Relaxed structures: Ru(0001) on LaInO3(100) (orthorhombic perovskite structure)

The metal film is strained to fit the substrate, and the learned potential PET-MAD placed it. DFT then relaxed the substrate's upper half and the film's two nearest planes, with the rest of the film rigid.

The strained film alone (60 Ru atoms), relaxed in r2SCAN+rVV10:
60
Lattice="-8.2191 0 0 0 -11.4354 0 0 0 29.97" pbc="T T F"
Ru -5.505 -10.904 18.074
Ru -2.767 -10.903 18.073
Ru -0.026 -10.904 18.074
Ru -7.113 -8.629 18.075
Ru -4.374 -8.628 18.074
Ru -1.633 -8.629 18.075
Ru -5.962 -6.364 18.084
Ru -3.221 -6.364 18.086
Ru -0.482 -6.366 18.086
Ru -7.72 -4.029 18.066
Ru -4.982 -4.028 18.067
Ru -2.242 -4.03 18.066
Ru -6.508 -1.795 18.084
Ru -3.766 -1.797 18.085
Ru -1.029 -1.796 18.084
Ru -5.719 -9.377 20.133
Ru -2.982 -9.375 20.133
Ru -0.241 -9.376 20.133
Ru -7.333 -7.1 20.131
Ru -4.598 -7.098 20.132
Ru -1.858 -7.097 20.133
Ru -6.292 -4.792 20.132
Ru -3.553 -4.792 20.132
Ru -0.814 -4.791 20.131
Ru -7.883 -2.527 20.135
Ru -5.145 -2.526 20.136
Ru -2.404 -2.527 20.135
Ru -6.835 -0.22 20.13
Ru -4.095 -0.22 20.13
Ru -1.356 -0.22 20.13
Ru -5.482 -10.91 22.263
Ru -2.742 -10.91 22.263
Ru -0.003 -10.91 22.263
Ru -7.126 -8.623 22.263
Ru -4.386 -8.623 22.263
Ru -1.647 -8.623 22.263
Ru -6.03 -6.336 22.263
Ru -3.29 -6.336 22.263
Ru -0.551 -6.336 22.263
Ru -7.674 -4.049 22.263
Ru -4.934 -4.049 22.263
Ru -2.195 -4.049 22.263
Ru -6.578 -1.762 22.263
Ru -3.838 -1.762 22.263
Ru -1.099 -1.762 22.263
Ru -5.665 -9.385 24.391
Ru -2.925 -9.385 24.391
Ru -0.185 -9.385 24.391
Ru -7.309 -7.098 24.391
Ru -4.569 -7.098 24.391
Ru -1.829 -7.098 24.391
Ru -6.213 -4.811 24.391
Ru -3.473 -4.811 24.391
Ru -0.733 -4.811 24.391
Ru -7.857 -2.524 24.391
Ru -5.117 -2.524 24.391
Ru -2.377 -2.524 24.391
Ru -6.761 -0.237 24.391
Ru -4.021 -0.237 24.391
Ru -1.281 -0.237 24.391

The substrate's slab alone (16 In, 16 La and 48 O atoms), relaxed in r2SCAN+rVV10:
80
Lattice="-8.2191 0 0 0 -11.4354 0 0 0 29.97" pbc="T T F"
O -8.079 -9.486 5.5
O -4.254 -9.486 5.5
O -8.079 -3.768 5.5
O -4.254 -3.768 5.5
O -6.166 -6.365 6.036
O -6.166 -0.647 6.036
La -2.057 -8.707 6.146
La -2.057 -2.99 6.146
In -8.105 -11.347 6.436
In -4.227 -11.347 6.436
In -8.105 -5.63 6.436
In -4.227 -5.63 6.436
O -2.057 -11.037 6.503
La -6.167 -8.635 6.546
O -2.057 -5.319 6.503
La -6.167 -2.917 6.546
O -3.632 -7.405 7.494
O -0.48 -7.405 7.493
O -3.632 -1.688 7.494
O -0.48 -1.688 7.493
O -7.757 -10.372 8.28
O -4.57 -10.373 8.282
O -7.757 -4.654 8.28
O -4.57 -4.656 8.282
O -6.165 -7.901 9.017
La -2.056 -5.841 8.975
O -6.165 -2.184 9.017
La -2.056 -0.123 8.975
In -8.184 -8.552 9.303
In -4.146 -8.552 9.303
In -8.184 -2.834 9.303
In -4.146 -2.834 9.303
O -2.055 -9.176 9.425
O -2.055 -3.458 9.425
La -6.165 -11.344 9.751
La -6.165 -5.626 9.751
O -3.622 -6.837 10.513
O -0.487 -6.837 10.513
O -3.622 -1.119 10.513
O -0.487 -1.119 10.513
O -7.732 -9.695 11.127
O -4.597 -9.695 11.127
O -7.732 -3.978 11.127
O -4.597 -3.978 11.127
La -2.055 -8.485 11.889
La -2.055 -2.767 11.889
O -6.165 -6.317 12.215
O -6.165 -0.599 12.215
In -4.075 -11.411 12.337
In -0.036 -11.411 12.337
In -4.075 -5.693 12.337
In -0.036 -5.694 12.337
O -2.056 -10.761 12.623
O -2.056 -5.043 12.623
La -6.167 -8.701 12.666
La -6.167 -2.983 12.666
O -3.646 -7.513 13.36
O -0.459 -7.516 13.357
O -3.646 -1.795 13.36
O -0.459 -1.798 13.357
O -7.742 -10.264 14.145
O -4.59 -10.264 14.146
O -7.742 -4.546 14.145
O -4.59 -4.546 14.146
O -6.167 -8.179 15.138
La -2.059 -5.776 15.092
O -6.167 -2.461 15.138
La -2.059 -0.059 15.092
In -3.996 -8.488 15.204
In -0.119 -8.488 15.203
In -3.996 -2.771 15.204
In -0.119 -2.771 15.203
La -6.167 -5.849 15.493
La -6.167 -0.131 15.493
O -2.057 -9.224 15.603
O -2.057 -3.506 15.603
O -3.97 -6.627 16.14
O -0.145 -6.627 16.139
O -3.97 -0.909 16.14
O -0.145 -0.909 16.139

The strained film alone (60 Ru atoms), relaxed in r2SCAN+rVV10:
60
Lattice="-8.2191 0 0 0 -11.4354 0 0 0 29.97" pbc="T T F"
Ru -6.717 -9.252 18.486
Ru -3.977 -9.252 18.486
Ru -1.237 -9.252 18.486
Ru -5.621 -6.965 18.486
Ru -2.881 -6.965 18.486
Ru -0.142 -6.965 18.486
Ru -7.265 -4.678 18.486
Ru -4.525 -4.678 18.486
Ru -1.785 -4.678 18.486
Ru -6.169 -2.391 18.486
Ru -3.429 -2.391 18.486
Ru -0.69 -2.391 18.486
Ru -7.813 -0.104 18.486
Ru -5.073 -0.104 18.486
Ru -2.333 -0.104 18.486
Ru -8.067 -9.993 20.543
Ru -5.327 -9.993 20.543
Ru -2.587 -9.993 20.543
Ru -6.971 -7.706 20.543
Ru -4.231 -7.706 20.543
Ru -1.491 -7.706 20.543
Ru -5.875 -5.419 20.543
Ru -3.135 -5.419 20.543
Ru -0.395 -5.419 20.543
Ru -7.519 -3.132 20.543
Ru -4.779 -3.132 20.543
Ru -2.039 -3.132 20.543
Ru -6.423 -0.845 20.543
Ru -3.683 -0.845 20.543
Ru -0.943 -0.845 20.543
Ru -6.729 -9.241 22.671
Ru -3.99 -9.241 22.671
Ru -1.25 -9.241 22.671
Ru -5.633 -6.954 22.671
Ru -2.894 -6.954 22.671
Ru -0.154 -6.954 22.671
Ru -7.277 -4.667 22.671
Ru -4.538 -4.667 22.671
Ru -1.798 -4.667 22.671
Ru -6.181 -2.38 22.671
Ru -3.442 -2.38 22.671
Ru -0.702 -2.38 22.671
Ru -7.825 -0.093 22.671
Ru -5.085 -0.093 22.671
Ru -2.346 -0.093 22.671
Ru -8.008 -10.004 24.799
Ru -5.268 -10.004 24.799
Ru -2.528 -10.004 24.799
Ru -6.912 -7.716 24.799
Ru -4.172 -7.716 24.799
Ru -1.433 -7.716 24.799
Ru -5.816 -5.429 24.799
Ru -3.076 -5.429 24.799
Ru -0.337 -5.429 24.799
Ru -7.46 -3.142 24.799
Ru -4.72 -3.142 24.799
Ru -1.981 -3.142 24.799
Ru -6.364 -0.855 24.799
Ru -3.624 -0.855 24.799
Ru -0.885 -0.855 24.799
